Relaxed point defects in PtSiS (Pca21)

Each is one defect in a periodic cell, named by the atoms that it adds and removes. Nearby atoms may have rearranged, and its site needn't be the most stable one. Unless it was free, the lattice is the bulk crystal's, which may come from another functional.

Pt in place of one Si atom (Pt17S16Si15, charge -1, atomic moments summing to 2.4 μB), loosely relaxed in r2SCAN+rVV10:
48
Lattice="-5.7831 -5.8662 5.7308 5.7831 -5.8662 5.7308 -5.7831 5.8662 5.7308" pbc="T T T"
Pt -0.064 -1.403 2.849
Si -2.26 -0.774 3.519
S 3.506 -3.757 5.097
S -2.261 -3.743 5.118
S -5.15 -2.123 5.12
S 0.64 -2.13 5.096
S -2.256 2.12 5.103
S -5.145 3.74 5.108
Pt -5.733 -4.478 5.707
Pt 0.062 -4.47 5.718
Pt -2.818 -1.397 5.744
Pt -5.736 1.407 5.708
Si -3.527 -5.087 6.358
Si 2.266 -5.113 6.369
Si -6.403 -0.775 6.359
Si -0.59 -0.784 6.37
Si -3.532 0.801 6.351
S -3.538 -7.91 7.961
S -6.417 -3.76 7.972
S -0.616 -3.762 7.972
S -3.551 -2.157 7.965
S -6.437 2.124 7.97
S 2.227 -8.015 8.056
Pt 0.115 -1.467 8.519
Pt -3.027 1.569 8.513
Pt -0.061 -7.283 8.595
Pt -2.962 -4.465 8.585
Pt 2.837 -4.468 8.589
Pt -5.836 -1.4 8.582
Si -2.26 -6.628 9.232
Si -5.165 -5.094 9.22
Si 0.626 -5.102 9.218
Si -8.032 -0.764 9.224
Pt -2.254 -0.76 9.222
Si -5.146 0.788 9.207
S -2.277 -3.749 10.859
S -5.16 -2.127 10.854
Pt -5.724 -4.461 11.449
Pt -8.615 -1.395 11.448
Pt -2.822 -7.284 11.453
Pt -2.874 -1.451 11.619
Si -3.516 -5.101 12.093
Si -6.404 -0.781 12.09
Si -0.658 -0.789 12.078
S -3.448 -8.002 13.697
S -6.416 -3.747 13.703
Pt -2.961 -4.462 14.326
Si -5.175 -5.133 14.938

Pt in place of one Si atom (Pt17S16Si15, charge -3, atomic moments summing to 0.9 μB), loosely relaxed in r2SCAN+rVV10:
48
Lattice="-5.7831 -5.8662 5.7308 5.7831 -5.8662 5.7308 -5.7831 5.8662 5.7308" pbc="T T T"
Pt -0.075 -1.371 2.807
Si -2.256 -0.778 3.537
S -2.25 -3.737 5.138
S 3.509 -3.701 5.121
S -5.126 -2.092 5.137
S 0.651 -2.105 5.092
S -2.258 2.124 5.134
S -5.121 3.741 5.095
Pt -5.685 -4.458 5.73
Pt 0.068 -4.446 5.735
Pt -5.719 1.421 5.732
Pt -2.803 -1.385 5.781
Si -3.512 -5.055 6.39
Si 2.273 -5.082 6.376
Si -6.376 -0.763 6.378
Si -0.579 -0.775 6.395
Si -3.518 0.801 6.415
S -3.542 -7.884 7.962
S -0.603 -3.759 7.995
S -6.399 -3.728 8.006
S -6.425 2.146 7.987
S 2.214 -8.027 8.118
S -3.436 -2.051 8.07
Pt 0.25 -1.498 8.445
Pt -0.067 -7.258 8.615
Pt 2.85 -4.464 8.61
Pt -2.957 -4.429 8.606
Pt -5.799 -1.372 8.602
Pt -3.01 1.564 8.577
Si -2.269 -6.594 9.239
Si -5.161 -5.076 9.223
Si 0.638 -5.092 9.239
Si -8.007 -0.752 9.236
Si -5.122 0.809 9.227
Pt -1.908 -0.657 9.468
S -2.295 -3.718 10.895
S -5.172 -2.102 10.865
Pt -2.805 -7.26 11.458
Pt -5.726 -4.45 11.466
Pt -8.603 -1.371 11.463
Pt -2.955 -1.422 11.693
Si -0.71 -0.756 11.948
Si -3.517 -5.09 12.122
Si -6.4 -0.761 12.106
S -3.354 -8.018 13.688
S -6.423 -3.721 13.726
Pt -2.995 -4.469 14.358
Si -5.279 -5.175 14.963

Pt in place of one S atom (Pt17S15Si16, charge +2), loosely relaxed in r2SCAN+rVV10:
48
Lattice="-5.7831 -5.8662 5.7308 5.7831 -5.8662 5.7308 -5.7831 5.8662 5.7308" pbc="T T T"
Pt -0.05 -1.427 2.844
Si -2.237 -0.762 3.378
S 3.526 -3.768 5.118
S -2.252 -3.732 5.087
S -5.127 -2.128 5.15
S 0.647 -2.141 5.102
S -2.262 2.114 5.105
S -5.143 3.74 5.104
Pt -5.733 -4.455 5.72
Pt 0.056 -4.459 5.723
Pt -2.79 -1.377 5.656
Pt -5.731 1.4 5.722
Si -0.6 -0.781 6.332
Si -6.398 5.082 6.347
Si 2.254 -5.106 6.353
Si -3.529 -5.04 6.352
Si -6.415 -0.772 6.368
Si -3.517 0.776 6.364
S -3.523 -7.976 7.996
S 2.23 -7.997 7.956
S -6.393 -3.76 7.976
S -0.638 -3.743 7.976
S -6.425 2.117 7.965
Pt -3.481 -2.02 8.085
Pt -0.052 -7.283 8.584
Pt -2.914 -4.533 8.596
Pt 2.834 -4.459 8.574
Pt -5.936 -1.382 8.615
Pt -0.042 -1.401 8.587
Pt -2.957 1.423 8.588
Si -5.137 -5.116 9.225
Si 0.622 -5.088 9.23
Si -5.183 0.774 9.219
Si -2.25 -6.73 9.277
Si -8.12 -0.745 9.251
Si -2.149 -0.667 9.266
S -2.244 -3.799 10.835
S -5.178 -2.139 10.839
Pt -5.714 -4.462 11.448
Pt -2.848 -1.439 11.422
Pt -2.833 -7.301 11.477
Pt -8.616 -1.394 11.472
Si -3.52 -5.116 12.089
Si -6.414 -0.768 12.097
S -3.52 -7.982 13.727
S -6.426 -3.739 13.703
Pt -2.964 -4.444 14.306
Si -5.162 -5.074 14.953

Pt in place of one S atom (Pt17S15Si16, charge -4), loosely relaxed in r2SCAN+rVV10:
48
Lattice="-5.7831 -5.8662 5.7308 5.7831 -5.8662 5.7308 -5.7831 5.8662 5.7308" pbc="T T T"
Pt -0.085 -1.402 2.788
Si -2.271 -0.764 3.388
S -2.261 -3.767 5.097
S 3.513 -3.756 5.143
S -5.105 -2.141 5.149
S 0.635 -2.147 5.109
S -2.286 2.113 5.114
S -5.155 3.718 5.126
Pt -2.74 -1.352 5.568
Pt -5.738 -4.48 5.705
Pt 0.036 -4.491 5.712
Pt -5.729 1.356 5.705
Si 2.241 -5.105 6.337
Si -0.629 -0.789 6.333
Si -3.547 -5.078 6.388
Si -6.401 -0.805 6.39
Si -3.517 0.701 6.355
S 2.234 -7.999 7.933
Pt -3.586 -2.115 7.86
S -3.512 -8.006 8.03
S -0.685 -3.813 8.007
S -6.477 -3.741 7.998
S -6.432 2.115 7.983
Pt 2.806 -4.474 8.537
Pt -0.044 -7.309 8.578
Pt -2.975 -4.562 8.613
Pt -5.964 -1.393 8.634
Pt -0.056 -1.391 8.558
Pt -2.977 1.393 8.555
Si -2.297 -0.82 9.145
Si -5.172 -5.101 9.192
Si 0.622 -5.131 9.202
Si -5.181 0.741 9.21
Si -2.241 -6.706 9.256
Si -8.128 -0.754 9.256
S -2.27 -3.769 10.836
S -5.165 -2.136 10.831
Pt -5.729 -4.479 11.425
Pt -2.838 -1.394 11.413
Pt -2.819 -7.292 11.478
Pt -8.663 -1.405 11.471
Si -0.645 -0.788 12.046
Si -3.528 -5.102 12.078
Si -6.435 -0.807 12.088
S -3.567 -7.954 13.726
S -6.434 -3.775 13.716
Pt -3.003 -4.46 14.31
Si -5.186 -5.104 14.949

Si in place of one Pt atom (Pt15S16Si17, charge +2), relaxed in r2SCAN+rVV10:
48
Lattice="-5.7831 -5.8662 5.7308 5.7831 -5.8662 5.7308 -5.7831 5.8662 5.7308" pbc="T T T"
Pt -0.073 -1.438 2.831
Si -2.292 -0.787 3.506
S -2.239 -3.728 5.107
S 3.521 -3.735 5.133
S -5.165 -2.122 5.123
S 0.61 -2.068 5.126
S -5.124 3.738 5.111
S -2.208 2.113 5.161
Pt -5.724 -4.469 5.738
Pt 0.07 -4.453 5.734
Pt -2.875 -1.429 5.729
Pt -5.712 1.418 5.728
Si -3.458 -5.094 6.292
Si 2.263 -5.101 6.372
Si -6.416 -0.759 6.372
Si -0.716 -0.839 6.395
Si -3.525 0.758 6.383
S -3.511 -7.993 7.991
S 2.253 -7.992 7.984
S -0.622 -3.756 7.989
S -6.486 -3.682 7.979
S -3.531 -2.113 7.984
S -6.416 2.116 7.994
Pt -0.048 -7.268 8.598
Si -5.079 -5.168 8.561
Pt 2.826 -4.471 8.606
Pt -2.919 -4.447 8.564
Pt -5.838 -1.395 8.603
Pt -0.057 -1.419 8.604
Pt -2.957 1.398 8.603
Si -2.249 -6.639 9.242
Si 0.631 -5.099 9.247
Si -8.044 -0.767 9.231
Si -2.271 -0.781 9.239
Si -5.153 0.774 9.25
S -2.24 -3.741 10.82
S -5.165 -2.154 10.862
Pt -2.853 -7.25 11.464
Pt -8.591 -1.412 11.462
Pt -2.842 -1.426 11.46
Si -5.8 -4.448 11.764
Si -3.444 -5.054 12.105
Si -6.384 -0.772 12.098
Si -0.642 -0.813 12.051
S -3.526 -7.982 13.722
S -6.427 -3.741 13.759
Pt -2.939 -4.45 14.336
Si -5.122 -5.13 14.98

Si in place of one Pt atom (Pt15S16Si17, charge +4), loosely relaxed in r2SCAN+rVV10:
48
Lattice="-5.7831 -5.8662 5.7308 5.7831 -5.8662 5.7308 -5.7831 5.8662 5.7308" pbc="T T T"
Pt -0.07 -1.435 2.816
Si -2.279 -0.778 3.486
S 3.528 -3.767 5.129
S -2.227 -3.712 5.096
S -5.118 -2.132 5.112
S 0.659 -2.08 5.086
S -2.361 2.158 5.15
Pt -5.723 -4.463 5.728
Pt 0.072 -4.46 5.736
Pt -2.831 -1.405 5.721
Pt -5.743 1.406 5.745
Si -3.464 -5.072 6.288
Si 2.26 -5.114 6.381
Si -0.64 -0.882 6.387
Si -6.343 -0.813 6.381
Si -3.568 0.738 6.424
S -3.527 -7.996 7.98
S 2.251 -7.994 7.996
S -6.499 -3.687 7.973
S -0.624 -3.741 7.987
S -3.518 -2.118 7.983
S -6.399 2.119 8.018
Si -5.082 -5.168 8.548
Pt -0.056 -7.258 8.606
Pt 2.819 -4.468 8.602
Pt -2.923 -4.446 8.55
Pt -5.83 -1.436 8.615
Pt -0.045 -1.398 8.594
Pt -8.693 1.431 8.613
Pt -2.972 1.397 8.618
Si -2.256 -6.648 9.219
Si 0.62 -5.091 9.246
Si -2.273 -0.779 9.248
Si -8.035 -0.78 9.251
Si -5.152 0.742 9.265
S -2.285 -3.718 10.797
S 0.614 -2.129 10.828
S -5.219 -2.234 10.902
Pt -2.809 -7.311 11.457
Pt -8.626 -1.39 11.469
Pt -2.848 -1.436 11.478
Si -6.139 -4.196 11.66
Si -0.654 -0.799 12.049
Si -6.431 -0.746 12.133
Si -2.975 -5.182 12.187
S -3.524 -7.99 13.724
S -6.454 -3.694 13.77
Si -5.116 -5.115 14.962

Si in place of one Pt atom (Pt15S16Si17, charge +3, atomic moments summing to 0.6 μB), loosely relaxed in r2SCAN+rVV10:
48
Lattice="-5.7831 -5.8662 5.7308 5.7831 -5.8662 5.7308 -5.7831 5.8662 5.7308" pbc="T T T"
Pt -0.069 -1.44 2.819
Si -2.281 -0.785 3.493
S -2.235 -3.727 5.093
S 3.527 -3.745 5.134
S -5.148 -2.122 5.125
S 0.631 -2.077 5.102
S -5.136 3.735 5.104
S -2.23 2.117 5.162
Pt -5.721 -4.465 5.742
Pt 0.072 -4.458 5.735
Pt -2.857 -1.419 5.723
Pt -5.72 1.414 5.734
Si -3.454 -5.092 6.29
Si 2.263 -5.107 6.378
Si -0.686 -0.89 6.399
Si -6.402 -0.77 6.373
Si -3.537 0.753 6.401
S -3.513 -7.996 7.985
S 2.251 -7.989 7.988
S -0.621 -3.752 7.991
S -6.491 -3.682 7.976
S -3.525 -2.115 7.982
S -6.417 2.113 7.998
Si -5.077 -5.17 8.539
Pt -0.049 -7.263 8.607
Pt 2.83 -4.471 8.608
Pt -2.919 -4.444 8.56
Pt -5.838 -1.411 8.604
Pt -0.048 -1.411 8.603
Pt -2.963 1.398 8.61
Si -2.253 -6.639 9.236
Si -8.043 -0.77 9.233
Si -2.273 -0.781 9.244
Si 0.633 -5.095 9.251
Si -5.156 0.764 9.252
S -2.258 -3.742 10.82
S -5.179 -2.185 10.885
Pt -2.845 -7.271 11.46
Pt -8.597 -1.411 11.461
Pt -2.845 -1.433 11.466
Si -5.872 -4.294 11.726
Si -0.646 -0.81 12.047
Si -3.376 -5.1 12.12
Si -6.404 -0.757 12.122
S -3.523 -7.99 13.724
S -6.438 -3.722 13.772
Pt -2.947 -4.442 14.334
Si -5.125 -5.123 14.984

Si in place of one S atom (Pt16S15Si17, charge -1, atomic moments summing to 0.6 μB), loosely relaxed in r2SCAN+rVV10:
48
Lattice="-5.7831 -5.8662 5.7308 5.7831 -5.8662 5.7308 -5.7831 5.8662 5.7308" pbc="T T T"
Pt -0.078 -1.407 2.828
Si -2.28 -0.779 3.463
S -2.278 -3.755 5.099
S 3.507 -3.75 5.102
S 0.611 -2.127 5.106
S -2.291 2.101 5.105
S -5.161 3.738 5.115
Pt -5.742 -4.462 5.704
Pt 0.042 -4.478 5.697
Pt -2.857 -1.423 5.716
Pt -5.742 1.384 5.709
Si 2.252 -5.103 6.34
Si -3.539 -5.082 6.357
Si -6.408 -0.798 6.361
Si -0.665 -0.793 6.358
Si -3.536 0.732 6.366
Si -3.567 -2.13 7.915
S -3.521 -7.992 7.998
S 2.247 -8.002 7.956
S -6.466 -3.764 7.96
S -0.677 -3.764 7.971
S -6.42 2.103 7.967
Pt -0.056 -7.297 8.57
Pt -2.996 -4.455 8.57
Pt 2.804 -4.471 8.556
Pt -5.86 -1.453 8.571
Pt -0.034 -1.4 8.581
Pt -2.967 1.409 8.577
Si -2.253 -6.675 9.231
Si -5.185 -5.09 9.203
Si 0.603 -5.111 9.206
Si -8.096 -0.768 9.24
Si -2.247 -0.798 9.231
Si -5.163 0.728 9.196
S 0.627 -7.993 10.818
S -2.281 -3.76 10.824
S -5.16 -2.136 10.809
Pt -5.748 -4.476 11.437
Pt -2.844 -7.284 11.451
Pt -8.645 -1.414 11.459
Pt -2.834 -1.408 11.458
Si -3.536 -5.101 12.079
Si -6.419 -0.794 12.067
Si -0.639 -0.776 12.075
S -3.539 -7.993 13.704
S -6.426 -3.765 13.696
Pt -2.969 -4.456 14.308
Si -5.169 -5.096 14.943

S in place of one Si atom (Pt16S17Si15, charge +2), loosely relaxed in r2SCAN+rVV10:
48
Lattice="-5.7831 -5.8662 5.7308 5.7831 -5.8662 5.7308 -5.7831 5.8662 5.7308" pbc="T T T"
Pt -0.034 -1.4 2.894
Si -2.23 -0.725 3.515
S -2.241 -3.728 5.131
S 3.539 -3.746 5.149
S -5.127 -2.114 5.133
S 0.654 -2.115 5.13
S -2.232 2.141 5.129
S -5.144 3.755 5.146
Pt -5.71 -4.449 5.747
Pt 0.066 -4.442 5.745
Pt -2.811 -1.387 5.749
Pt -5.715 1.426 5.741
Si -0.587 -0.756 6.34
Si -3.51 0.803 6.341
Si -3.499 -5.085 6.377
Si 2.264 -5.052 6.408
Si -6.401 -0.756 6.374
Si -6.36 5.109 6.414
S 2.307 -7.916 7.937
S -3.491 -8.06 8.019
S -6.402 -3.722 7.998
S -0.624 -3.746 7.989
S -3.492 -2.073 8.009
S -6.405 2.146 7.987
Pt -0.035 -7.26 8.603
Pt -2.932 -4.446 8.607
Pt 2.837 -4.423 8.622
Pt -5.828 -1.391 8.605
Pt -0.036 -1.392 8.605
Pt -2.937 1.417 8.604
Si -5.191 0.806 9.248
Si -2.234 -6.646 9.26
Si -5.141 -5.077 9.254
Si 0.629 -5.078 9.25
S -2.252 -0.778 9.252
Si -8.037 -0.733 9.266
S -2.233 -3.752 10.854
S -5.141 -2.11 10.864
Pt -2.83 -7.262 11.481
Pt -5.699 -4.438 11.477
Pt -8.6 -1.41 11.48
Pt -2.818 -1.39 11.486
Si -3.497 -5.075 12.107
Si -6.399 -0.76 12.112
S -6.383 -3.742 13.733
S -3.585 -7.919 13.753
Pt -2.916 -4.426 14.33
Si -5.104 -5.051 14.987

Si in place of one S atom (Pt36S35Si37, charge -2), relaxed in r2SCAN+rVV10:
108
Lattice="0 -5.8662 11.4616 11.5663 0 -5.7308 5.7831 11.7323 0" pbc="T T T"
Si 13.838 6.6 -5.059
Si 16.729 10.961 -5.105
S 10.897 2.123 -3.47
Si 13.76 3.719 -3.517
S 10.93 7.96 -3.46
S 13.812 9.643 -3.462
Pt 11.508 -1.39 -2.877
Pt 8.604 1.415 -2.871
Pt 11.507 4.443 -2.875
Pt 14.408 7.304 -2.853
Pt 11.499 10.331 -2.868
Si 12.206 0.809 -2.26
Si 12.221 6.603 -2.254
Si 9.305 -0.76 -2.241
Si 6.402 0.782 -2.235
Si 9.283 5.087 -2.22
S 3.531 2.119 -0.604
S 9.314 2.117 -0.595
S 6.41 3.766 -0.592
S 12.215 3.762 -0.609
S 9.318 7.972 -0.598
S 15.112 7.996 -0.591
S 6.424 9.624 -0.597
S 12.208 9.622 -0.6
Pt 8.748 -1.394 -0.008
Pt 5.841 1.406 -0.003
Pt 11.637 1.41 -0.017
Pt 2.945 4.456 -0.003
Pt 8.715 4.464 0.005
Pt 14.542 4.484 0.021
Pt 5.831 7.265 -0.005
Pt 11.638 7.259 -0.019
Pt 8.737 10.34 0.002
Si 5.16 -0.778 0.636
Si 10.954 -0.768 0.621
Si 2.267 0.809 0.643
Si 8.05 0.781 0.631
Si 10.936 5.08 0.617
Si 8.036 6.64 0.624
Si 13.843 6.647 0.624
Si 5.122 5.08 0.653
S 10.922 -3.759 2.262
S 8.047 -2.109 2.265
S 5.123 2.11 2.269
S 10.923 2.103 2.267
S 8.037 3.738 2.281
S 13.802 3.759 2.281
S 5.146 7.986 2.265
S 10.925 7.968 2.257
S 8.04 9.613 2.27
Pt 2.819 1.42 2.841
Pt 14.389 1.403 2.839
Pt 5.731 -1.423 2.859
Pt 11.506 -1.407 2.853
Pt 8.609 1.404 2.867
Pt 5.744 4.48 2.875
Pt 11.502 4.463 2.859
Pt 8.609 7.265 2.852
Pt 14.394 7.276 2.859
Si 3.534 -0.774 3.495
Si 9.31 -0.776 3.5
Si 6.399 0.77 3.484
Si 12.2 0.771 3.496
Si 3.513 5.087 3.493
Si 9.298 5.083 3.491
Si 15.076 5.088 3.493
Si 6.406 6.648 3.49
Si 12.193 6.64 3.486
S 9.322 -3.751 5.132
S 0.648 -2.1 5.118
S 6.436 -2.113 5.129
S 12.222 -2.113 5.11
S 3.534 2.13 5.116
S 9.324 2.107 5.143
S 15.088 2.098 5.142
S 6.432 3.763 5.141
S 12.211 3.753 5.138
S 9.325 7.974 5.126
Pt 11.627 -4.46 5.714
Pt 2.969 -1.415 5.716
Pt 8.755 -1.404 5.731
Pt 5.848 1.405 5.717
Pt 11.641 1.39 5.733
Pt 8.743 4.466 5.73
Pt 14.524 4.466 5.728
Pt 5.857 7.281 5.722
Pt 11.633 7.267 5.72
Si 5.161 -0.775 6.346
Si 2.281 0.777 6.34
Si 8.056 -5.086 6.36
Si 10.979 -0.794 6.381
Si 8.052 0.771 6.367
Si 5.165 5.102 6.359
Si 10.947 5.087 6.361
Si 8.056 6.646 6.356
S 5.132 -3.757 7.988
S 2.235 -2.116 7.979
S 8.016 -2.112 7.998
S 5.131 2.113 7.989
S 8.029 3.769 8.002
Pt 2.827 -4.457 8.586
Pt 5.708 -1.402 8.563
Pt 8.587 1.403 8.598
Pt 5.719 4.467 8.591
Si 3.512 -0.774 9.207
Si 6.391 0.77 9.222
Si 9.297 5.097 9.233
Si 6.409 6.645 9.223
